Relaxed structures from a DFT study of these cases:
- a 2-atom W cluster on Ag(111)
- a single W adatom on Ag(111)
- a 3-atom W cluster on Ag(111)
- a 4-atom W cluster on Ag(111)
- a 5-atom W cluster on Ag(111)
- a 6-atom W cluster on Ag(111)

They can include metastable forms and reference structures, such as a clean host or a free molecule. Learned potentials proposed many of the starting structures, and made any amorphous part.

A slab (Ag64W4, net moment 0.1 μB), relaxed in r2SCAN+rVV10 with the first 32 atoms held:
68
Lattice="11.5315 0 0 5.7657 9.9866 0 0 0 25.6" pbc="T T F"
Ag 1.441 0.832 2
Ag 4.324 0.832 2
Ag 7.207 0.832 2
Ag 10.09 0.832 2
Ag 2.883 3.329 2
Ag 5.766 3.329 2
Ag 8.649 3.329 2
Ag 11.532 3.329 2
Ag 4.324 5.826 2
Ag 7.207 5.826 2
Ag 10.09 5.826 2
Ag 12.973 5.826 2
Ag 5.766 8.322 2
Ag 8.649 8.322 2
Ag 11.532 8.322 2
Ag 14.414 8.322 2
Ag 2.883 1.664 4.354
Ag 5.766 1.664 4.354
Ag 8.649 1.664 4.354
Ag 11.532 1.664 4.354
Ag 4.324 4.161 4.354
Ag 7.207 4.161 4.354
Ag 10.09 4.161 4.354
Ag 12.973 4.161 4.354
Ag 5.766 6.658 4.354
Ag 8.649 6.658 4.354
Ag 11.532 6.658 4.354
Ag 14.414 6.658 4.354
Ag 7.207 9.154 4.354
Ag 10.09 9.154 4.354
Ag 12.973 9.154 4.354
Ag 15.856 9.154 4.354
Ag 11.527 0.026 6.644
Ag 7.227 7.472 6.644
Ag 5.747 0.003 6.702
Ag 4.318 2.478 6.702
Ag 7.207 2.496 6.691
Ag 10.089 2.507 6.672
Ag 12.977 2.512 6.674
Ag 2.901 4.997 6.698
Ag 5.758 4.99 6.691
Ag 8.658 4.987 6.671
Ag 11.546 5.001 6.689
Ag 10.105 7.485 6.674
Ag 12.985 7.504 6.698
Ag 15.836 7.478 6.653
Ag 8.636 9.979 6.695
Ag 14.408 9.981 6.691
Ag 5.772 8.327 8.824
Ag 7.17 0.828 9.03
Ag 1.424 0.923 9.01
Ag 10.039 0.887 9.019
Ag 5.744 3.299 9.03
Ag 8.631 3.318 9.032
Ag 11.517 3.349 9.039
Ag 2.894 3.354 9.038
Ag 7.23 5.754 9.019
Ag 10.101 5.802 9.039
Ag 12.993 5.837 9.044
Ag 8.718 8.261 9.01
Ag 11.559 8.319 9.038
Ag 4.264 0.797 9.121
Ag 4.344 5.828 9.121
Ag 14.425 8.338 9.12
W 6.972 7.441 11.24
W 17.139 9.809 11.241
W 4.641 7.675 11.323
W 7.94 9.576 11.328

A slab (Ag64W4), relaxed in r2SCAN+rVV10 with the first 32 atoms held:
68
Lattice="11.5315 0 0 5.7657 9.9866 0 0 0 25.6" pbc="T T F"
Ag 1.441 0.832 2
Ag 4.324 0.832 2
Ag 7.207 0.832 2
Ag 10.09 0.832 2
Ag 2.883 3.329 2
Ag 5.766 3.329 2
Ag 8.649 3.329 2
Ag 11.532 3.329 2
Ag 4.324 5.826 2
Ag 7.207 5.826 2
Ag 10.09 5.826 2
Ag 12.973 5.826 2
Ag 5.766 8.322 2
Ag 8.649 8.322 2
Ag 11.532 8.322 2
Ag 14.414 8.322 2
Ag 2.883 1.664 4.354
Ag 5.766 1.664 4.354
Ag 8.649 1.664 4.354
Ag 11.532 1.664 4.354
Ag 4.324 4.161 4.354
Ag 7.207 4.161 4.354
Ag 10.09 4.161 4.354
Ag 12.973 4.161 4.354
Ag 5.766 6.658 4.354
Ag 8.649 6.658 4.354
Ag 11.532 6.658 4.354
Ag 14.414 6.658 4.354
Ag 7.207 9.154 4.354
Ag 10.09 9.154 4.354
Ag 12.973 9.154 4.354
Ag 15.856 9.154 4.354
Ag 4.369 2.473 6.618
Ag 12.93 2.47 6.617
Ag 14.412 5.044 6.618
Ag 0.018 0.02 6.73
Ag 2.855 0.015 6.703
Ag 8.648 0 6.694
Ag 7.181 2.502 6.73
Ag 10.055 2.495 6.653
Ag 5.767 4.961 6.702
Ag 8.648 4.996 6.694
Ag 11.559 5.01 6.703
Ag 4.341 7.521 6.653
Ag 7.21 7.489 6.694
Ag 10.088 7.488 6.695
Ag 12.982 7.464 6.731
Ag 11.55 9.956 6.653
Ag 2.882 3.329 8.702
Ag 4.39 0.74 8.949
Ag 11.42 3.318 8.947
Ag 4.371 5.928 8.948
Ag 7.2 0.823 9.045
Ag 10.085 0.843 9.044
Ag 8.591 3.331 9.034
Ag 7.198 5.822 9.042
Ag 10.098 5.819 9.042
Ag 8.65 8.332 9.043
Ag 11.559 8.272 9.035
Ag 14.427 8.321 9.045
Ag 5.796 8.371 9.034
Ag 1.473 0.893 9.338
Ag 5.697 3.326 9.341
Ag 13.01 5.769 9.34
W 3.548 2.114 11.191
W 13.024 3.363 11.194
W 3.596 4.518 11.192
W 2.88 3.326 13.223

A slab (Ag64W4, net moment 0.1 μB), relaxed in RPBE with the first 32 atoms held:
68
Lattice="11.9102 0 0 5.9551 10.3145 0 0 0 26.4407" pbc="T T F"
Ag 1.488 0.859 2.066
Ag 4.466 0.859 2.066
Ag 7.444 0.859 2.066
Ag 10.421 0.859 2.066
Ag 2.978 3.438 2.066
Ag 5.955 3.438 2.066
Ag 8.933 3.438 2.066
Ag 11.911 3.438 2.066
Ag 4.466 6.017 2.066
Ag 7.444 6.017 2.066
Ag 10.421 6.017 2.066
Ag 13.399 6.017 2.066
Ag 5.955 8.595 2.066
Ag 8.933 8.595 2.066
Ag 11.911 8.595 2.066
Ag 14.887 8.595 2.066
Ag 2.978 1.719 4.497
Ag 5.955 1.719 4.497
Ag 8.933 1.719 4.497
Ag 11.911 1.719 4.497
Ag 4.466 4.298 4.497
Ag 7.444 4.298 4.497
Ag 10.421 4.298 4.497
Ag 13.399 4.298 4.497
Ag 5.955 6.877 4.497
Ag 8.933 6.877 4.497
Ag 11.911 6.877 4.497
Ag 14.887 6.877 4.497
Ag 7.444 9.455 4.497
Ag 10.421 9.455 4.497
Ag 13.399 9.455 4.497
Ag 16.377 9.455 4.497
Ag 2.983 0.021 6.857
Ag 8.934 0.003 6.906
Ag 1.486 2.558 6.912
Ag 4.457 2.593 6.878
Ag 7.434 2.583 6.889
Ag 10.419 2.574 6.906
Ag 5.938 5.157 6.878
Ag 8.934 5.159 6.889
Ag 11.91 5.151 6.905
Ag 14.858 5.174 6.901
Ag 4.482 7.747 6.913
Ag 7.428 7.72 6.857
Ag 10.448 7.72 6.867
Ag 13.404 7.738 6.906
Ag 5.977 10.301 6.933
Ag 11.909 10.311 6.889
Ag 8.921 8.601 9.102
Ag 10.444 0.845 9.328
Ag 4.495 0.933 9.307
Ag 7.454 0.882 9.319
Ag 5.934 3.45 9.308
Ag 8.918 3.417 9.319
Ag 11.926 3.407 9.314
Ag 2.957 3.468 9.301
Ag 10.413 5.922 9.323
Ag 4.429 6.019 9.301
Ag 7.393 5.954 9.306
Ag 11.987 8.648 9.324
Ag 14.922 8.595 9.315
Ag 1.51 0.849 9.444
Ag 13.329 6.056 9.425
Ag 5.975 8.581 9.444
W 8.78 7.09 11.539
W 10.16 9.478 11.539
W 11.134 7.322 11.68
W 7.807 9.244 11.668

A slab (Ag64W4), relaxed in PBEsol with the first 32 atoms held:
68
Lattice="11.467 0 0 5.7335 9.9307 0 0 0 25.4569" pbc="T T F"
Ag 1.433 0.827 1.989
Ag 4.3 0.827 1.989
Ag 7.167 0.827 1.989
Ag 10.034 0.827 1.989
Ag 2.867 3.31 1.989
Ag 5.734 3.31 1.989
Ag 8.601 3.31 1.989
Ag 11.467 3.31 1.989
Ag 4.3 5.793 1.989
Ag 7.167 5.793 1.989
Ag 10.034 5.793 1.989
Ag 12.901 5.793 1.989
Ag 5.734 8.275 1.989
Ag 8.601 8.275 1.989
Ag 11.467 8.275 1.989
Ag 14.333 8.275 1.989
Ag 2.867 1.655 4.33
Ag 5.734 1.655 4.33
Ag 8.601 1.655 4.33
Ag 11.467 1.655 4.33
Ag 4.3 4.138 4.33
Ag 7.167 4.138 4.33
Ag 10.034 4.138 4.33
Ag 12.901 4.138 4.33
Ag 5.734 6.621 4.33
Ag 8.601 6.621 4.33
Ag 11.467 6.621 4.33
Ag 14.333 6.621 4.33
Ag 7.167 9.103 4.33
Ag 10.034 9.103 4.33
Ag 12.9 9.103 4.33
Ag 15.767 9.103 4.33
Ag 2.871 0.023 6.609
Ag 5.732 0.005 6.634
Ag 4.29 2.503 6.627
Ag 7.158 2.489 6.643
Ag 5.711 4.966 6.626
Ag 8.597 4.965 6.634
Ag 11.474 4.956 6.649
Ag 7.15 7.435 6.61
Ag 10.066 7.431 6.611
Ag 12.914 7.449 6.649
Ag 8.599 0.006 6.659
Ag 1.43 2.468 6.66
Ag 10.029 2.483 6.659
Ag 14.31 4.981 6.651
Ag 4.313 7.46 6.66
Ag 5.75 9.922 6.682
Ag 8.612 8.272 8.773
Ag 7.109 5.741 8.95
Ag 10.054 0.818 8.987
Ag 4.318 0.906 8.951
Ag 7.176 0.853 8.983
Ag 2.848 3.343 8.962
Ag 5.714 3.323 8.968
Ag 8.584 3.292 8.983
Ag 11.481 3.284 8.979
Ag 10.028 5.698 8.952
Ag 4.264 5.796 8.963
Ag 11.549 8.331 8.953
Ag 14.366 8.28 8.979
Ag 1.456 0.832 9.069
Ag 12.851 5.824 9.061
Ag 5.745 8.257 9.071
W 8.458 6.786 11.129
W 9.825 9.146 11.131
W 10.792 7.01 11.237
W 7.492 8.921 11.224

A slab (Ag64W4), relaxed in RPBE with the first 32 atoms held:
68
Lattice="11.9102 0 0 5.9551 10.3145 0 0 0 26.4407" pbc="T T F"
Ag 1.488 0.859 2.066
Ag 4.466 0.859 2.066
Ag 7.444 0.859 2.066
Ag 10.421 0.859 2.066
Ag 2.978 3.438 2.066
Ag 5.955 3.438 2.066
Ag 8.933 3.438 2.066
Ag 11.911 3.438 2.066
Ag 4.466 6.017 2.066
Ag 7.444 6.017 2.066
Ag 10.421 6.017 2.066
Ag 13.399 6.017 2.066
Ag 5.955 8.595 2.066
Ag 8.933 8.595 2.066
Ag 11.911 8.595 2.066
Ag 14.887 8.595 2.066
Ag 2.978 1.719 4.497
Ag 5.955 1.719 4.497
Ag 8.933 1.719 4.497
Ag 11.911 1.719 4.497
Ag 4.466 4.298 4.497
Ag 7.444 4.298 4.497
Ag 10.421 4.298 4.497
Ag 13.399 4.298 4.497
Ag 5.955 6.877 4.497
Ag 8.933 6.877 4.497
Ag 11.911 6.877 4.497
Ag 14.887 6.877 4.497
Ag 7.444 9.455 4.497
Ag 10.421 9.455 4.497
Ag 13.399 9.455 4.497
Ag 16.377 9.455 4.497
Ag 4.507 2.554 6.827
Ag 13.357 2.556 6.827
Ag 14.889 5.205 6.827
Ag 0.022 0.024 6.941
Ag 2.951 0.021 6.919
Ag 8.933 0 6.904
Ag 7.412 2.586 6.941
Ag 10.392 2.581 6.868
Ag 5.95 5.123 6.919
Ag 8.929 5.16 6.903
Ag 11.942 5.17 6.919
Ag 7.448 7.737 6.903
Ag 10.421 7.731 6.903
Ag 13.409 7.705 6.941
Ag 4.484 7.76 6.868
Ag 11.923 10.287 6.868
Ag 2.977 3.438 8.983
Ag 4.535 0.763 9.261
Ag 7.435 0.851 9.326
Ag 10.418 0.872 9.326
Ag 8.865 3.439 9.313
Ag 11.792 3.427 9.26
Ag 7.431 6.013 9.323
Ag 10.432 6.007 9.323
Ag 4.516 6.125 9.261
Ag 11.943 8.536 9.313
Ag 8.936 8.609 9.323
Ag 14.9 8.592 9.326
Ag 5.99 8.654 9.312
Ag 1.531 0.939 9.728
Ag 5.865 3.435 9.729
Ag 13.447 5.941 9.729
W 3.656 2.216 11.537
W 13.49 3.461 11.537
W 3.695 4.636 11.536
W 2.976 3.437 13.607

A slab (Ag64W4), relaxed in PBEsol with the first 32 atoms held:
68
Lattice="11.467 0 0 5.7335 9.9307 0 0 0 25.4569" pbc="T T F"
Ag 1.433 0.827 1.989
Ag 4.3 0.827 1.989
Ag 7.167 0.827 1.989
Ag 10.034 0.827 1.989
Ag 2.867 3.31 1.989
Ag 5.734 3.31 1.989
Ag 8.601 3.31 1.989
Ag 11.467 3.31 1.989
Ag 4.3 5.793 1.989
Ag 7.167 5.793 1.989
Ag 10.034 5.793 1.989
Ag 12.901 5.793 1.989
Ag 5.734 8.275 1.989
Ag 8.601 8.275 1.989
Ag 11.467 8.275 1.989
Ag 14.333 8.275 1.989
Ag 2.867 1.655 4.33
Ag 5.734 1.655 4.33
Ag 8.601 1.655 4.33
Ag 11.467 1.655 4.33
Ag 4.3 4.138 4.33
Ag 7.167 4.138 4.33
Ag 10.034 4.138 4.33
Ag 12.901 4.138 4.33
Ag 5.734 6.621 4.33
Ag 8.601 6.621 4.33
Ag 11.467 6.621 4.33
Ag 14.333 6.621 4.33
Ag 7.167 9.103 4.33
Ag 10.034 9.103 4.33
Ag 12.9 9.103 4.33
Ag 15.767 9.103 4.33
Ag 4.344 2.459 6.58
Ag 9.998 2.481 6.613
Ag 12.859 2.457 6.579
Ag 14.332 5.015 6.58
Ag 4.317 7.479 6.614
Ag 11.486 9.9 6.613
Ag 0.018 0.02 6.686
Ag 2.84 0.015 6.662
Ag 8.6 0 6.652
Ag 7.14 2.487 6.686
Ag 5.734 4.934 6.662
Ag 8.6 4.967 6.652
Ag 11.494 4.981 6.662
Ag 7.17 7.448 6.652
Ag 10.032 7.446 6.653
Ag 12.91 7.422 6.687
Ag 2.866 3.31 8.654
Ag 4.366 0.736 8.891
Ag 11.355 3.299 8.891
Ag 4.347 5.895 8.891
Ag 7.161 0.818 8.98
Ag 10.028 0.837 8.98
Ag 8.542 3.312 8.971
Ag 7.159 5.79 8.978
Ag 10.04 5.787 8.978
Ag 11.495 8.225 8.972
Ag 5.764 8.325 8.971
Ag 8.602 8.284 8.978
Ag 14.345 8.275 8.98
Ag 1.466 0.889 9.273
Ag 5.664 3.307 9.274
Ag 12.938 5.735 9.276
W 3.533 2.092 11.115
W 12.943 3.343 11.117
W 3.586 4.498 11.115
W 2.865 3.309 13.147

A slab (Ag64W5, net moment 0.2 μB), relaxed in r2SCAN+rVV10 with the first 32 atoms held:
69
Lattice="11.5315 0 0 5.7657 9.9866 0 0 0 25.6" pbc="T T F"
Ag 1.441 0.832 2
Ag 4.324 0.832 2
Ag 7.207 0.832 2
Ag 10.09 0.832 2
Ag 2.883 3.329 2
Ag 5.766 3.329 2
Ag 8.649 3.329 2
Ag 11.532 3.329 2
Ag 4.324 5.826 2
Ag 7.207 5.826 2
Ag 10.09 5.826 2
Ag 12.973 5.826 2
Ag 5.766 8.322 2
Ag 8.649 8.322 2
Ag 11.532 8.322 2
Ag 14.414 8.322 2
Ag 2.883 1.664 4.354
Ag 5.766 1.664 4.354
Ag 8.649 1.664 4.354
Ag 11.532 1.664 4.354
Ag 4.324 4.161 4.354
Ag 7.207 4.161 4.354
Ag 10.09 4.161 4.354
Ag 12.973 4.161 4.354
Ag 5.766 6.658 4.354
Ag 8.649 6.658 4.354
Ag 11.532 6.658 4.354
Ag 14.414 6.658 4.354
Ag 7.207 9.154 4.354
Ag 10.09 9.154 4.354
Ag 12.973 9.154 4.354
Ag 15.856 9.154 4.354
Ag 10.094 2.533 6.641
Ag 5.8 9.971 6.641
Ag 1.446 2.499 6.658
Ag 4.318 2.493 6.705
Ag 7.206 2.49 6.683
Ag 5.769 4.995 6.715
Ag 8.65 5.004 6.696
Ag 11.533 5.027 6.675
Ag 14.408 4.989 6.705
Ag 7.217 7.486 6.696
Ag 10.082 7.485 6.721
Ag 12.976 7.498 6.697
Ag 15.849 7.492 6.683
Ag 8.679 9.97 6.675
Ag 11.54 9.985 6.696
Ag 14.398 9.977 6.654
Ag 10.108 0.843 8.82
Ag 1.554 0.861 8.963
Ag 8.57 3.36 9.006
Ag 11.614 3.411 8.963
Ag 5.754 8.239 9.005
Ag 11.518 8.314 9.043
Ag 4.362 0.816 9.063
Ag 7.2 0.823 9.099
Ag 2.902 3.34 9.079
Ag 5.752 3.317 9.055
Ag 4.308 5.819 9.055
Ag 7.212 5.828 9.078
Ag 10.08 5.81 9.129
Ag 12.978 5.866 9.063
Ag 8.631 8.321 9.129
Ag 14.403 8.32 9.099
W 11.574 1.688 11.158
W 8.935 1.627 11.278
W 10.103 3.612 11.299
W 6.739 9.439 11.299
W 15.967 9.422 11.277

A slab (Ag64W5, net moment 0.3 μB), relaxed in r2SCAN+rVV10 with the first 32 atoms held:
69
Lattice="11.5315 0 0 5.7657 9.9866 0 0 0 25.6" pbc="T T F"
Ag 1.441 0.832 2
Ag 4.324 0.832 2
Ag 7.207 0.832 2
Ag 10.09 0.832 2
Ag 2.883 3.329 2
Ag 5.766 3.329 2
Ag 8.649 3.329 2
Ag 11.532 3.329 2
Ag 4.324 5.826 2
Ag 7.207 5.826 2
Ag 10.09 5.826 2
Ag 12.973 5.826 2
Ag 5.766 8.322 2
Ag 8.649 8.322 2
Ag 11.532 8.322 2
Ag 14.414 8.322 2
Ag 2.883 1.664 4.354
Ag 5.766 1.664 4.354
Ag 8.649 1.664 4.354
Ag 11.532 1.664 4.354
Ag 4.324 4.161 4.354
Ag 7.207 4.161 4.354
Ag 10.09 4.161 4.354
Ag 12.973 4.161 4.354
Ag 5.766 6.658 4.354
Ag 8.649 6.658 4.354
Ag 11.532 6.658 4.354
Ag 14.414 6.658 4.354
Ag 7.207 9.154 4.354
Ag 10.09 9.154 4.354
Ag 12.973 9.154 4.354
Ag 15.856 9.154 4.354
Ag 7.189 2.477 6.639
Ag 10.109 2.478 6.64
Ag 8.65 5.028 6.637
Ag 1.455 2.489 6.675
Ag 4.311 2.489 6.675
Ag 2.884 4.995 6.727
Ag 5.76 4.983 6.683
Ag 11.539 4.983 6.682
Ag 4.326 7.469 6.718
Ag 7.2 7.514 6.668
Ag 10.098 7.514 6.668
Ag 12.973 7.469 6.718
Ag 8.649 9.983 6.698
Ag 11.544 9.982 6.695
Ag 14.415 9.98 6.705
Ag 17.286 9.982 6.695
Ag 8.646 3.337 8.818
Ag 1.443 0.804 9.05
Ag 4.326 0.803 9.049
Ag 5.704 3.262 8.999
Ag 11.594 3.263 9.001
Ag 7.181 5.923 8.97
Ag 10.12 5.923 8.97
Ag 14.416 8.287 9.045
Ag 7.211 0.807 9.101
Ag 10.089 0.81 9.101
Ag 2.884 3.313 9.07
Ag 4.34 5.79 9.135
Ag 12.963 5.791 9.133
Ag 5.739 8.337 9.06
Ag 8.65 8.332 9.069
Ag 11.562 8.336 9.06
W 8.652 5.015 11.16
W 7.382 2.695 11.284
W 9.91 2.703 11.281
W 6.253 4.699 11.307
W 11.053 4.704 11.307

A slab (Ag64W5, net moment 0.4 μB), relaxed in r2SCAN+rVV10 with the first 32 atoms held:
69
Lattice="11.5315 0 0 5.7657 9.9866 0 0 0 25.6" pbc="T T F"
Ag 1.441 0.832 2
Ag 4.324 0.832 2
Ag 7.207 0.832 2
Ag 10.09 0.832 2
Ag 2.883 3.329 2
Ag 5.766 3.329 2
Ag 8.649 3.329 2
Ag 11.532 3.329 2
Ag 4.324 5.826 2
Ag 7.207 5.826 2
Ag 10.09 5.826 2
Ag 12.973 5.826 2
Ag 5.766 8.322 2
Ag 8.649 8.322 2
Ag 11.532 8.322 2
Ag 14.414 8.322 2
Ag 2.883 1.664 4.354
Ag 5.766 1.664 4.354
Ag 8.649 1.664 4.354
Ag 11.532 1.664 4.354
Ag 4.324 4.161 4.354
Ag 7.207 4.161 4.354
Ag 10.09 4.161 4.354
Ag 12.973 4.161 4.354
Ag 5.766 6.658 4.354
Ag 8.649 6.658 4.354
Ag 11.532 6.658 4.354
Ag 14.414 6.658 4.354
Ag 7.207 9.154 4.354
Ag 10.09 9.154 4.354
Ag 12.973 9.154 4.354
Ag 15.856 9.154 4.354
Ag 5.775 0.037 6.636
Ag 4.36 2.482 6.639
Ag 2.914 4.972 6.622
Ag 12.979 7.522 6.624
Ag 2.883 0.004 6.697
Ag 7.236 2.512 6.7
Ag 10.093 2.495 6.71
Ag 12.951 2.492 6.667
Ag 5.754 5.006 6.711
Ag 8.644 4.998 6.709
Ag 11.498 4.98 6.651
Ag 7.193 7.494 6.702
Ag 10.069 7.474 6.665
Ag 15.832 7.477 6.733
Ag 5.763 9.975 6.704
Ag 14.423 9.971 6.712
Ag 13.007 5.841 8.78
Ag 2.956 3.225 8.908
Ag 11.492 8.42 8.885
Ag 4.336 0.829 9.046
Ag 7.219 0.852 9.037
Ag 5.79 3.327 9.039
Ag 8.635 8.325 9.047
Ag 1.435 0.825 9.052
Ag 10.089 0.833 9.05
Ag 11.55 3.317 9.09
Ag 8.686 3.353 9.097
Ag 7.185 5.827 9.052
Ag 10.059 5.858 9.115
Ag 5.723 8.303 9.068
Ag 4.309 5.788 9.17
Ag 14.379 8.338 9.208
W 13.466 4.418 11.115
W 12.001 7 11.143
W 11.166 4.71 11.585
W 14.392 6.552 11.575
W 12.568 6.006 13.169

A slab (Ag64W5), relaxed in r2SCAN+rVV10 with the first 32 atoms held:
69
Lattice="11.5315 0 0 5.7657 9.9866 0 0 0 25.6" pbc="T T F"
Ag 1.441 0.832 2
Ag 4.324 0.832 2
Ag 7.207 0.832 2
Ag 10.09 0.832 2
Ag 2.883 3.329 2
Ag 5.766 3.329 2
Ag 8.649 3.329 2
Ag 11.532 3.329 2
Ag 4.324 5.826 2
Ag 7.207 5.826 2
Ag 10.09 5.826 2
Ag 12.973 5.826 2
Ag 5.766 8.322 2
Ag 8.649 8.322 2
Ag 11.532 8.322 2
Ag 14.414 8.322 2
Ag 2.883 1.664 4.354
Ag 5.766 1.664 4.354
Ag 8.649 1.664 4.354
Ag 11.532 1.664 4.354
Ag 4.324 4.161 4.354
Ag 7.207 4.161 4.354
Ag 10.09 4.161 4.354
Ag 12.973 4.161 4.354
Ag 5.766 6.658 4.354
Ag 8.649 6.658 4.354
Ag 11.532 6.658 4.354
Ag 14.414 6.658 4.354
Ag 7.207 9.154 4.354
Ag 10.09 9.154 4.354
Ag 12.973 9.154 4.354
Ag 15.856 9.154 4.354
Ag 2.86 0.018 6.642
Ag 4.326 2.582 6.61
Ag 10.132 7.431 6.597
Ag 0.012 0.002 6.738
Ag 8.64 0.014 6.71
Ag 1.463 2.48 6.725
Ag 7.179 2.468 6.713
Ag 10.092 2.478 6.714
Ag 11.574 4.948 6.654
Ag 5.778 5.039 6.716
Ag 8.616 4.962 6.657
Ag 14.412 5.051 6.716
Ag 4.345 7.522 6.688
Ag 7.226 7.495 6.703
Ag 12.971 7.5 6.709
Ag 11.526 9.96 6.694
Ag 4.299 1.066 8.85
Ag 10.087 5.622 8.899
W 8.843 8.348 8.9
Ag 8.62 3.252 9.029
Ag 11.557 3.258 9.047
Ag 2.861 3.433 9.038
Ag 5.789 3.418 9.041
Ag 14.384 8.304 8.983
Ag 10.096 0.81 9.097
Ag 4.337 5.879 9.074
Ag 7.287 5.886 9.15
Ag 5.85 8.321 9.112
W 11.316 8.319 9.109
Ag 1.505 0.802 9.202
Ag 7.135 0.782 9.174
Ag 12.894 5.876 9.156
W 10.245 7.233 11.112
W 8.066 8.495 11.112
W 10.323 9.556 11.092
Ag 15.772 8.946 11.224
Ag 12.96 8.462 11.363

A slab (Ag64W5), relaxed in RPBE with the first 32 atoms held:
69
Lattice="11.9102 0 0 5.9551 10.3145 0 0 0 26.4407" pbc="T T F"
Ag 1.488 0.859 2.066
Ag 4.466 0.859 2.066
Ag 7.444 0.859 2.066
Ag 10.421 0.859 2.066
Ag 2.978 3.438 2.066
Ag 5.955 3.438 2.066
Ag 8.933 3.438 2.066
Ag 11.911 3.438 2.066
Ag 4.466 6.017 2.066
Ag 7.444 6.017 2.066
Ag 10.421 6.017 2.066
Ag 13.399 6.017 2.066
Ag 5.955 8.595 2.066
Ag 8.933 8.595 2.066
Ag 11.911 8.595 2.066
Ag 14.887 8.595 2.066
Ag 2.978 1.719 4.497
Ag 5.955 1.719 4.497
Ag 8.933 1.719 4.497
Ag 11.911 1.719 4.497
Ag 4.466 4.298 4.497
Ag 7.444 4.298 4.497
Ag 10.421 4.298 4.497
Ag 13.399 4.298 4.497
Ag 5.955 6.877 4.497
Ag 8.933 6.877 4.497
Ag 11.911 6.877 4.497
Ag 14.887 6.877 4.497
Ag 7.444 9.455 4.497
Ag 10.421 9.455 4.497
Ag 13.399 9.455 4.497
Ag 16.377 9.455 4.497
Ag 5.967 0.002 6.905
Ag 4.456 2.574 6.91
Ag 7.454 2.575 6.909
Ag 10.42 2.611 6.855
Ag 13.392 2.575 6.881
Ag 5.957 5.158 6.913
Ag 8.937 5.158 6.916
Ag 11.907 5.194 6.876
Ag 14.879 5.151 6.91
Ag 7.447 7.74 6.916
Ag 10.407 7.727 6.942
Ag 13.407 7.745 6.906
Ag 16.378 7.746 6.909
Ag 5.982 10.297 6.855
Ag 8.963 10.293 6.876
Ag 14.861 10.299 6.851
Ag 10.389 0.841 9.086
Ag 1.623 0.85 9.249
Ag 11.969 3.559 9.249
Ag 4.511 0.844 9.33
Ag 5.935 3.43 9.322
Ag 4.449 6.003 9.322
Ag 7.443 6.016 9.331
Ag 13.408 6.063 9.33
Ag 11.9 8.59 9.321
Ag 7.432 0.865 9.409
Ag 2.973 3.435 9.362
Ag 8.864 3.483 9.356
Ag 10.406 6.001 9.449
Ag 5.96 8.514 9.356
Ag 8.911 8.59 9.449
Ag 14.887 8.582 9.409
W 11.917 1.722 11.341
W 9.271 1.685 11.626
W 16.517 9.766 11.625
W 10.439 3.656 11.731
W 6.898 9.789 11.731

A slab (Ag64W5), relaxed in PBEsol with the first 32 atoms held:
69
Lattice="11.467 0 0 5.7335 9.9307 0 0 0 25.4569" pbc="T T F"
Ag 1.433 0.827 1.989
Ag 4.3 0.827 1.989
Ag 7.167 0.827 1.989
Ag 10.034 0.827 1.989
Ag 2.867 3.31 1.989
Ag 5.734 3.31 1.989
Ag 8.601 3.31 1.989
Ag 11.467 3.31 1.989
Ag 4.3 5.793 1.989
Ag 7.167 5.793 1.989
Ag 10.034 5.793 1.989
Ag 12.901 5.793 1.989
Ag 5.734 8.275 1.989
Ag 8.601 8.275 1.989
Ag 11.467 8.275 1.989
Ag 14.333 8.275 1.989
Ag 2.867 1.655 4.33
Ag 5.734 1.655 4.33
Ag 8.601 1.655 4.33
Ag 11.467 1.655 4.33
Ag 4.3 4.138 4.33
Ag 7.167 4.138 4.33
Ag 10.034 4.138 4.33
Ag 12.901 4.138 4.33
Ag 5.734 6.621 4.33
Ag 8.601 6.621 4.33
Ag 11.467 6.621 4.33
Ag 14.333 6.621 4.33
Ag 7.167 9.103 4.33
Ag 10.034 9.103 4.33
Ag 12.9 9.103 4.33
Ag 15.767 9.103 4.33
Ag 1.436 2.484 6.619
Ag 7.163 2.474 6.643
Ag 10.035 2.516 6.607
Ag 11.465 4.999 6.634
Ag 15.758 7.449 6.644
Ag 5.764 9.915 6.607
Ag 8.629 9.912 6.634
Ag 14.319 9.922 6.618
Ag 4.29 2.477 6.662
Ag 5.735 4.966 6.673
Ag 8.6 4.975 6.655
Ag 14.324 4.959 6.662
Ag 7.175 7.443 6.655
Ag 10.025 7.443 6.677
Ag 12.902 7.455 6.655
Ag 11.474 9.928 6.655
Ag 10.049 0.837 8.785
Ag 1.544 0.852 8.909
Ag 11.544 3.394 8.909
Ag 4.335 0.811 9
Ag 7.155 0.816 9.041
Ag 2.883 3.319 9.017
Ag 5.716 3.297 8.989
Ag 8.52 3.344 8.951
Ag 4.281 5.784 8.989
Ag 7.168 5.793 9.015
Ag 12.904 5.831 9
Ag 5.723 8.189 8.951
Ag 11.452 8.267 8.978
Ag 14.319 8.271 9.041
Ag 10.022 5.781 9.067
Ag 8.585 8.271 9.067
W 11.512 1.681 11.075
W 8.887 1.626 11.198
W 10.042 3.612 11.209
W 6.716 9.373 11.209
W 15.885 9.366 11.198
